Relaxed structures: amorphous Ge28As22Sb5Se45

A learned potential made each cell by melting and quenching, and DFT then relaxed it at 0 K.

A cell of the glass, with its volume free (As21Ge27Sb5Se44), relaxed in r2SCAN+rVV10:
97
Lattice="14.1163 0 0 0 14.1163 0 0 0 14.1163" pbc="T T T"
Ge 11.505 6.827 0.011
Ge 8.261 3.322 0.151
Ge 3.414 14.083 0.173
Se 1.2 0.779 0.379
Se 8.245 8.834 0.582
As 8.203 13.929 0.564
Se 12.032 1.065 1.04
Ge 9.228 6.688 1.005
Ge 11.711 3.592 1.356
Se 1.798 8.219 1.366
As 3.766 11.931 1.4
Ge 4.984 1.367 1.564
Ge 14.008 9.558 1.6
Se 12.042 8.246 1.9
Se 4.225 3.578 2.15
As 9.454 3.238 2.283
Se 10.921 11.666 2.413
As 8.474 0.644 2.89
Ge 10.83 13.995 2.879
Ge 5.146 13.366 2.99
As 8.823 5.473 3.122
Se 12.924 4.556 3.173
Se 0.476 10.828 3.549
Se 7.319 12.49 3.506
Se 7.558 8.089 3.715
Ge 12.522 11.775 4.199
Ge 10.968 5.349 4.333
Se 12.539 0.025 4.553
Ge 4.377 3.634 4.55
Ge 6.606 10.142 4.644
Se 1.413 6.746 4.756
Se 3.723 13.191 4.92
Se 4.043 9.559 5.001
Se 5.178 5.825 5.102
Se 6.132 2.148 5.208
As 11.188 7.549 5.333
Ge 3.454 7.386 5.724
Se 2.588 2.716 5.821
Se 10.426 3.523 5.774
Ge 8.698 7.908 5.774
As 14.096 8.362 5.893
Ge 4.268 1.038 6.171
Se 11.868 10.634 6.158
Ge 9.879 0.394 6.741
Se 8 9.994 6.679
Se 0.841 13.158 6.698
Se 7.582 13.491 6.989
Sb 1.373 10.62 7.177
As 8.46 6.069 7.418
Ge 11.319 12.549 7.518
Ge 11.637 6.65 7.593
Se 13.512 3.295 7.678
As 11.274 4.209 7.919
Sb 4.167 10.185 8.035
Se 13.844 7.349 8.07
Se 3.107 7.805 8.089
As 6.258 6.553 8.349
Se 4.402 0.589 8.505
Se 7.591 2.984 8.509
As 13.514 13.126 8.647
Ge 6.8 0.727 8.721
As 9.751 7.668 8.802
As 5.539 4.217 8.886
Se 10.491 1.157 9.071
Se 0 10.868 9.335
Se 10.232 11.342 9.314
Ge 14.011 3.805 9.941
As 2.169 4.733 10.17
Ge 9.736 13.425 10.308
Se 6.715 11.687 10.429
Se 12.658 5.617 10.559
Se 3.63 9.913 10.684
Sb 9.491 6.16 10.952
Sb 6.646 7.111 10.997
As 7.403 13.907 10.955
As 6.435 4.465 11.211
Se 13.619 1.944 11.405
As 3.157 2.905 11.424
Se 0.534 8.041 11.777
Ge 4.81 11.637 11.831
Se 3.665 13.711 11.929
Se 10.942 8.14 12.133
Ge 1.617 5.995 12.221
Se 11.103 13.105 12.245
Se 9.7 2.736 12.401
Ge 8.618 9.164 12.354
As 4.631 4.179 12.928
Ge 1.211 2.619 12.953
As 12.417 4.632 13.201
Se 3.769 6.416 13.167
Sb 1.956 9.639 13.265
Ge 10.207 0.725 13.542
As 6.645 1.564 13.874
Se 13.907 11.004 13.859
Se 7.47 5.521 13.971
As 0.608 4.748 14.093
Se 5.493 11.071 14.067

A cell of the glass, with its volume free (As23Ge29Sb5Se46), relaxed in r2SCAN+rVV10:
103
Lattice="14.1787 0 0 0 14.1787 0 0 0 14.1787" pbc="T T T"
Ge 5.401 3.654 0.323
Se 8.806 1.177 0.408
Se 13.365 5.665 0.366
Se 8.306 8.284 0.581
Se 3.246 4.592 0.702
Se 4.912 7.948 0.652
As 0.211 13.729 0.763
Ge 3.739 0.437 0.901
As 0.813 1.986 0.861
Ge 10.701 8.175 0.91
As 2.467 11.102 1.436
Ge 7.87 10.492 1.485
As 11.281 5.825 1.555
As 5.689 13.273 1.641
Se 13.358 10.47 1.909
As 9.962 11.759 1.996
Ge 3.473 6.538 2.11
Ge 1.049 7.209 2.111
Ge 7.308 0.904 2.201
As 13.097 2.88 2.276
Se 6.141 2.939 2.52
As 2.428 1.484 2.727
As 11.228 9.757 2.743
As 11.962 0.707 2.773
As 1.252 13.432 3.004
As 6.219 9.604 3.136
Sb 4.401 11.543 3.304
As 0.868 9.373 3.353
Se 9.657 3.751 3.646
Se 12.019 6.541 3.74
Se 4.983 5.687 3.816
Ge 0.129 5.799 4
Se 8.184 0.236 4.31
Ge 10.225 1.563 4.334
Se 0.041 3.407 4.387
Se 8.507 7.171 4.463
Sb 13.561 0.15 4.779
Se 3.303 8.988 4.856
Se 11.998 12.199 5.211
Se 7.059 10.359 5.335
Ge 8.675 5.012 5.447
Ge 13.517 8.867 5.357
Ge 4.677 7.163 5.65
As 6.624 3.736 6.117
Ge 6.962 8.08 6.053
Se 0.278 6.732 6.179
Se 11.134 1.535 6.572
Se 4.346 1.579 6.622
As 3.567 12.389 6.901
Ge 10.895 13.367 6.932
Se 10.444 5.146 7.044
As 3.326 5.65 7.045
Ge 2.803 10.04 6.982
Se 10.969 9.231 7.113
Se 0.488 10.311 7.063
Se 8.634 12.791 7.468
Se 7.992 2.48 7.625
As 1.41 13.283 7.722
Ge 9.921 7.262 7.923
Se 0.925 2.969 7.953
Ge 2.556 1.242 8.132
As 5.262 4.458 8.075
As 7.675 8.051 8.407
Se 4.315 9.06 8.618
Ge 5.781 1.052 8.666
Se 5.13 12.469 8.741
Ge 3.101 7.048 9.055
Se 11.841 12.816 9.084
As 6.96 5.842 9.217
Se 0.912 7.771 9.615
Sb 11.56 9.59 9.648
Ge 8.719 3.93 9.667
Ge 9.51 12.498 9.669
Se 11.762 2.407 9.917
Se 11.035 6.979 10.011
Ge 14.102 2.589 10.063
Ge 1.432 12.854 10.162
Se 3.607 1.519 10.275
Se 9.159 10.37 10.544
Se 3.747 5.901 11.065
Sb 3.937 13.088 11.093
Se 8.596 14.151 11.139
Se 6.949 2.942 11.159
Se 0.142 11.182 11.242
As 5.969 6.738 11.319
Se 0.435 0.557 11.367
Ge 1.559 9.248 11.361
Se 0.56 4.259 11.571
Ge 11.884 0.536 11.651
Se 3.841 9.962 11.713
Ge 9.248 7.649 12.088
Sb 12.27 4.402 12.454
Ge 6.84 4.759 12.657
Se 11.506 8.371 12.866
Se 9.107 5.32 13.119
Se 4.723 1.689 13.329
Ge 8.638 13.276 13.408
Se 1.178 8.241 13.472
Se 12.02 2.084 13.603
Se 10.557 11.948 13.826
As 2.38 12.975 13.895
Ge 3.219 9.387 14.019
As 6.625 11.919 14.004

A cell of the glass, with its volume free (As21Ge27Sb5Se44), relaxed in r2SCAN+rVV10:
97
Lattice="13.918 0 0 0 13.918 0 0 0 13.918" pbc="T T T"
Se 9.193 7.203 0.148
Ge 5.822 12.094 0.214
Ge 11.345 6.216 0.303
Se 13.175 11.557 0.271
As 7.711 5.349 0.404
Se 9.912 13.173 0.429
Ge 2.587 7.133 0.576
Se 13.052 7.835 0.556
Ge 10.769 1.717 0.668
Se 0.352 4.173 0.763
Ge 4.034 4.341 0.775
Sb 0.796 1.566 0.916
As 5.897 2.992 1.578
As 3.924 8.988 1.601
Ge 4.455 1.017 1.887
Se 11.336 4.619 2.052
Se 2.03 10.386 2.086
Ge 8.997 4.28 2.232
Sb 11.689 12.335 2.155
As 2.377 5.273 2.33
As 7.113 12.559 2.307
Se 12.578 1.214 2.416
Se 9.001 1.89 2.442
Se 2.453 1.752 2.935
Ge 10.099 10.019 3.021
Se 7.813 8.811 3.198
Ge 5.864 10.541 3.247
Se 11.252 7.927 3.509
Se 5.376 13.608 3.604
Se 4.441 6.311 3.741
Se 8.117 5.103 4.258
Sb 2.205 11.109 4.588
Se 0.954 7.265 4.69
Se 13.517 10.993 4.866
Ge 12.935 8.623 5.026
Ge 8.891 2.839 5.156
As 5.02 4.543 5.179
As 0.183 1.137 5.346
Se 9.908 11.059 5.287
Se 0.71 3.527 5.375
Se 11.162 3.818 5.439
Ge 8.021 9.667 5.456
Se 6.004 10.814 5.752
Sb 2.738 8.598 6.028
Se 3.785 1.467 6.379
Ge 2.889 3.803 6.405
Ge 12.143 2.024 6.605
Se 10.436 0.313 6.698
Se 8.351 7.783 6.823
As 12.084 7.586 7.106
Ge 1.627 0.73 7.311
Se 5.541 5.708 7.271
Se 6.963 0.107 7.562
Se 8.707 3.651 7.939
As 1.027 9.521 7.905
Se 2.431 12.552 8.065
Ge 8.918 1.257 8.239
Ge 5.372 1.712 8.305
As 0.197 7.285 8.516
As 11.525 9.513 8.506
Ge 6.421 3.958 8.653
As 12.688 3.005 8.807
Se 2.632 4.123 8.812
Ge 9.211 8.81 8.783
Se 12.744 12.903 8.845
Ge 1.099 2.308 9.122
Se 7.948 10.719 9.38
Se 4.67 10.655 9.543
Ge 2.545 9.625 9.81
Sb 11.147 5.995 9.921
Ge 11.97 0.967 9.965
Ge 0.929 12.727 9.959
As 5.59 8.506 10.17
Se 4.541 0.832 10.343
Se 8.812 7.027 10.341
As 12.617 8.216 10.336
Se 9.644 0.79 10.466
Se 3.359 7.584 10.689
As 6.066 4.743 10.969
As 1.415 0.918 11.173
Se 1.182 10.863 11.4
Ge 5.047 2.656 11.831
Ge 8.039 10.498 11.792
Se 13.089 1.093 12.06
Ge 0.44 4.787 12.214
Se 7.178 12.662 12.236
As 8.103 3.905 12.308
Se 11.736 4.838 12.257
As 6.438 8.767 12.542
Ge 11.396 12.174 12.463
Se 10.181 9.97 12.609
As 0.768 7.3 12.772
Se 2.977 3.113 12.916
As 4.541 10.128 13.338
As 6.831 2.028 13.411
Se 4.678 6.298 13.552
Se 3.982 13.622 13.902

A cell of the glass, with its volume free (As23Ge29Sb5Se46), relaxed in r2SCAN+rVV10:
103
Lattice="14.1642 0 0 0 14.1642 0 0 0 14.1642" pbc="T T T"
As 8.807 12.965 0.023
Ge 13.169 0.562 0.253
As 0.724 2.306 0.34
Ge 8.405 4.729 0.638
Sb 13.211 4.316 0.925
Sb 1.153 8.079 0.958
Se 3.703 0.358 1.084
Se 7.818 7.797 1.707
Se 2.284 10.508 1.82
Ge 4.513 9.721 2.052
Se 12.387 13.919 2.348
Se 10.095 10.587 2.437
Se 2.651 4.124 2.591
Se 9.89 4.343 2.63
As 0.315 12.62 2.567
Ge 1.323 2.096 2.728
Se 6.092 4.421 2.652
Ge 12.551 9.89 2.938
Se 5.812 11.513 2.908
Se 11.768 7.508 3.018
As 0.509 5.107 3.097
As 2.45 14.079 3.114
Se 4.162 7.628 3.191
Ge 9.584 8.387 3.192
Ge 6.36 6.714 3.253
Ge 8.202 12.275 3.276
As 7.791 1.296 3.681
Ge 8.021 3.752 3.937
Se 5.535 0.93 4.376
As 13.899 3.097 4.391
Se 0.91 8.33 4.823
Ge 0.281 11.917 4.944
As 2.204 10.338 5.235
Se 8.785 8.562 5.413
Se 12.362 10.793 5.492
As 6.992 7.002 5.616
Ge 8.775 0.6 5.845
Ge 2.309 1.039 5.861
Se 8.519 12.341 5.897
Se 1.472 3.306 6.062
As 5.337 4.381 6.147
Se 10.913 1.46 6.219
As 7.82 4.746 6.191
Se 5.353 10.144 6.158
Se 0.119 13.906 6.297
Ge 13.501 8.813 6.531
Ge 5.507 1.948 6.571
Ge 5.919 12.515 6.797
Se 12.05 6.955 6.871
Sb 3.185 6.872 7.069
Se 7.516 1.359 7.725
As 2.305 10.604 7.688
Se 3.744 1.06 7.861
As 4.262 9.15 8.068
Se 4.793 5.218 8.33
Ge 0.075 5.121 8.538
Se 11.142 10.287 8.566
Sb 12.927 13.335 8.556
Ge 10.535 1.964 8.715
Se 8.75 7.279 8.66
As 0.459 9.257 8.653
Ge 11.035 7.922 8.834
Se 13.087 1.753 8.969
Se 10.558 4.451 8.975
Ge 7.166 9.759 9.036
As 1.541 7.14 9.166
Se 5.906 12.055 9.366
Se 0.994 12.811 9.753
Ge 9.289 10.834 9.999
Se 1.681 3.754 10.289
As 9.735 13.276 10.269
As 12.463 4.94 10.379
Ge 7.314 13.481 10.731
Se 6.503 1.559 10.782
As 12.14 7.296 10.937
Ge 8.298 7.033 10.985
Se 7.095 4.923 11.185
Se 6.598 8.626 11.225
Ge 13.905 2.505 11.298
Ge 1.226 0.325 11.5
Se 3.562 0.018 11.643
Se 2.342 10.108 11.633
As 8.833 3.213 11.709
Sb 14.031 10.753 11.936
Se 3.651 6.466 11.953
Se 10.103 10.002 12.115
As 10.688 13.011 12.526
As 10.225 7.135 12.551
Ge 2.146 4.516 12.7
Se 11.491 1.118 12.839
As 6.764 12.532 12.938
Se 10.373 4.719 13.049
Ge 5.904 1.36 13.239
Ge 2.999 8.398 13.212
Se 0.058 5.989 13.335
Ge 5.815 5.566 13.396
Se 4.659 3.435 13.525
As 8.209 10.614 13.544
Se 0.546 12.969 13.455
Ge 3.409 12.647 13.671
Se 8.27 2.308 13.899
Se 5.135 9.168 13.993
Se 13.345 9.387 14.071

A cell of the glass, with its volume free (As21Ge27Sb5Se44), relaxed in r2SCAN+rVV10:
97
Lattice="13.9942 0 0 0 13.9942 0 0 0 13.9942" pbc="T T T"
Se 3.043 9.966 0.035
As 12.952 9.983 0.075
Ge 9.579 1.362 0.242
Ge 12.478 3.43 0.335
Se 8.358 3.451 0.296
As 10.642 10.932 0.377
Se 10.501 7.096 0.68
As 0.82 4.009 0.841
Se 1.082 0.066 1.722
Se 5.846 13.688 1.72
Ge 10.065 9.044 2.036
Ge 12.752 0.484 2.119
Ge 7.565 8.511 2.081
As 0.023 10.879 2.103
Se 11.227 3.966 2.303
Se 9.425 0.583 2.499
Se 6.772 6.24 2.469
Se 5.895 10.128 2.743
As 11.94 12.154 2.669
Ge 7.857 12.404 2.724
Ge 7.163 1.619 3.018
Se 4.035 2.78 3.073
Ge 0.679 3.098 3.133
Se 13.702 8.709 3.19
As 4.053 12.918 3.166
Ge 3.603 5.328 3.514
As 12.353 2.408 3.726
Sb 2.211 0.963 3.96
Se 1.03 5.303 4.226
Ge 11.57 9.057 4.155
Se 3.301 8.347 4.512
Ge 6.897 6.039 4.818
Se 7.47 13.799 4.869
Ge 5.328 9.428 5.025
Ge 12.097 11.41 4.985
Ge 5.602 2.677 5.141
Ge 5.184 13.255 5.314
Se 8.582 4.537 5.444
Se 10.972 7.106 5.384
Se 7.363 8.198 5.657
Se 0.369 11.729 5.737
Se 4.827 5.127 5.773
Se 10.446 12.739 6.006
As 13.826 4.376 6.157
Se 4.294 1.075 6.594
Ge 2.644 7.271 6.698
As 5.625 11.26 6.721
Se 12.75 1.026 7.133
Se 0.5 8.424 7.156
As 1.818 3.472 7.359
Ge 13.719 12.924 7.7
Ge 13.913 6.233 7.817
Sb 10.91 8.086 7.826
Se 3.546 11.637 7.771
Ge 8.683 4.762 7.86
Se 10.87 3.894 7.985
Se 4.523 8.038 8.132
Ge 10.366 12.238 8.371
Ge 0.448 1.87 8.631
Se 8.588 10.735 8.585
Sb 8.238 7.292 8.747
As 7.125 3.095 8.81
As 1.988 5.417 8.86
Se 12.476 11.369 9.014
Se 1.513 13.746 9.014
As 11.892 5.974 9.193
Ge 3.746 9.869 9.341
Se 10.206 0.367 9.41
As 5.364 4.634 9.638
Se 6.33 13.561 9.925
Se 4.054 2.697 10.34
Se 1.636 9.613 10.377
Ge 8.271 0.555 10.789
As 13.472 2.63 10.799
Se 12.787 8.042 10.757
Ge 7.561 11.517 10.754
As 8.441 2.971 10.904
As 0.812 4.677 10.942
Se 5.636 9.791 10.875
Se 9.216 6.369 11.074
Se 3.411 12.845 11.846
As 6.198 5.359 11.908
Ge 2.845 3.868 12.032
Se 0.928 1.123 12.09
Se 10.124 10.01 12.154
Ge 1.875 11.082 12.259
As 6.643 2.983 12.599
Se 11.544 4.752 12.579
Sb 13.493 6.524 12.591
Se 4.008 5.772 12.824
Ge 9.196 7.977 12.849
Se 13.691 11.895 12.771
Se 8.441 13.641 13.038
Sb 5.067 11.28 13.081
Se 6.985 8.396 13.735
As 12.002 1.079 13.787
As 2.206 2.268 13.752

A cell of the glass, with its volume free (As23Ge29Sb5Se46), relaxed in r2SCAN+rVV10:
103
Lattice="14.2074 0 0 0 14.2074 0 0 0 14.2074" pbc="T T T"
Se 11.53 0.081 0.03
Sb 5.162 10.782 0.065
As 12.223 10.966 0.09
Ge 2.985 13.754 0.131
Ge 14.172 1.328 0.532
Se 7.196 5.984 0.497
Ge 3.933 3.622 0.586
Se 12.893 8.908 1.087
As 10.311 3.068 1.183
Ge 8.869 9.517 1.309
Se 10.232 11.491 1.342
Se 2.556 1.593 1.358
Se 2.382 9 1.849
Se 3.813 12.247 1.796
Se 8.125 0.234 2.112
Ge 12.777 3.627 2.088
Se 6.713 10.187 2.088
As 10.458 0.782 2.194
Sb 8.248 4.416 2.337
Se 11.092 6.479 2.537
Ge 5.602 3.978 2.699
Ge 0.279 9.79 2.655
Se 13.497 1.59 3.01
Se 13.969 12.11 2.966
Ge 9.395 8.009 3.228
Sb 5.022 0.385 3.463
As 13.97 5.327 3.475
Se 5.612 6.207 3.693
Sb 8.384 12.59 3.988
As 2.773 3.331 4.324
Ge 7.84 6.549 4.605
Se 10.435 9.643 4.632
As 12.021 6.174 4.738
As 13.894 8.492 4.664
As 2.653 0.811 4.756
As 5.837 2.642 4.758
As 8.274 2.765 5.042
As 10.861 3.967 5.032
Se 2.663 11.774 5.147
Se 6.117 12.965 5.172
As 0.583 3.908 5.317
Ge 0.289 12.036 5.312
As 1.894 7.812 5.601
Se 10.115 13.945 5.573
As 8.823 4.868 6.221
Se 7.147 8.177 6.217
As 4.173 3.481 6.372
As 13.41 10.115 6.45
Se 13.981 14.008 6.507
Se 1.012 5.83 6.75
Ge 9.303 9.065 6.663
As 4.09 1.016 6.796
As 8.588 1.061 6.844
Se 12.153 3.115 6.861
Ge 2.756 10.985 7.374
As 1.174 9.115 7.617
Se 5.014 10.403 7.598
Se 10.797 7.624 7.744
Se 8.866 11.111 7.78
Ge 12.348 12.843 8.063
Ge 10.464 2.07 8.168
Ge 2.737 0.744 8.817
Ge 2.112 12.594 9.128
Se 6.523 13.583 9.357
Se 11.641 0.58 9.539
As 0.881 2.109 9.586
Se 9.543 3.755 9.64
As 2.262 4.195 9.682
Ge 5.484 11.447 9.674
Se 3.568 7.335 9.808
Ge 8.947 10.047 9.937
Se 14.147 12.054 9.935
Se 13.03 4.803 10.147
Ge 9.875 7.623 10.053
Se 5.726 2.85 10.287
Ge 1.09 7.542 10.347
Ge 4.714 0.536 10.427
Se 6.694 9.835 10.843
Se 6.871 6.389 10.983
Se 3.506 11.796 10.959
Se 12.024 8.387 11.104
Se 10.076 11.741 11.248
Ge 11.224 3.787 11.356
As 0.799 5.16 11.448
As 3.785 3.738 11.569
Ge 4.518 6.166 11.585
Se 1.224 1.246 11.796
Ge 13.797 13.606 12.031
Se 8.707 0.967 12.172
Se 1.215 9.189 12.224
Ge 7.253 2.806 12.26
Ge 10.928 9.912 12.495
Ge 7.984 5.152 12.661
Se 10.331 5.461 12.842
Ge 4.904 0.04 12.867
Ge 10.675 2.024 13.108
Se 6.625 12.696 13.267
Se 9.091 8.598 13.384
Se 1.148 12.459 13.648
Se 4.124 6.979 13.783
Se 5.843 2.026 14.096
Se 13.679 3.729 14.119
Sb 1.496 7.487 14.057
